Relaxed crystal structures

KLiF2 (P41212), relaxed in r2SCAN:
{"group": "P4_12_12", "cell": {"a": 5.202, "c": 8.408}, "sites": [["Li", "4a", 0.2029, 0.2029, 0], ["K", "4a", 0.7475, 0.7475, 0], ["F", "8b", 0.3557, 0.2576, 0.8013]]}

NaLiF2 (Pna21), relaxed in r2SCAN:
{"group": "Pna2_1", "cell": {"a": 4.479, "b": 8.312, "c": 4.478}, "sites": [["Li", "4a", 0.0314, 0.125, 0], ["Na", "4a", 0.5023, 0.1251, 0.4718], ["F", "4a", 0.0022, 0.1043, 0.4349], ["F", "4a", 0.466, 0.1456, 0.9677]]}

KNaF2 (Pnma), relaxed in r2SCAN:
{"group": "Pnma", "cell": {"a": 5.067, "b": 5.056, "c": 9.828}, "sites": [["K", "4c", 0.0028, 0.25, 0.125], ["Na", "4c", 0.4943, 0.25, 0.875], ["F", "4c", 0.0026, 0.25, 0.3958], ["F", "4c", 0.0109, 0.25, 0.854]]}
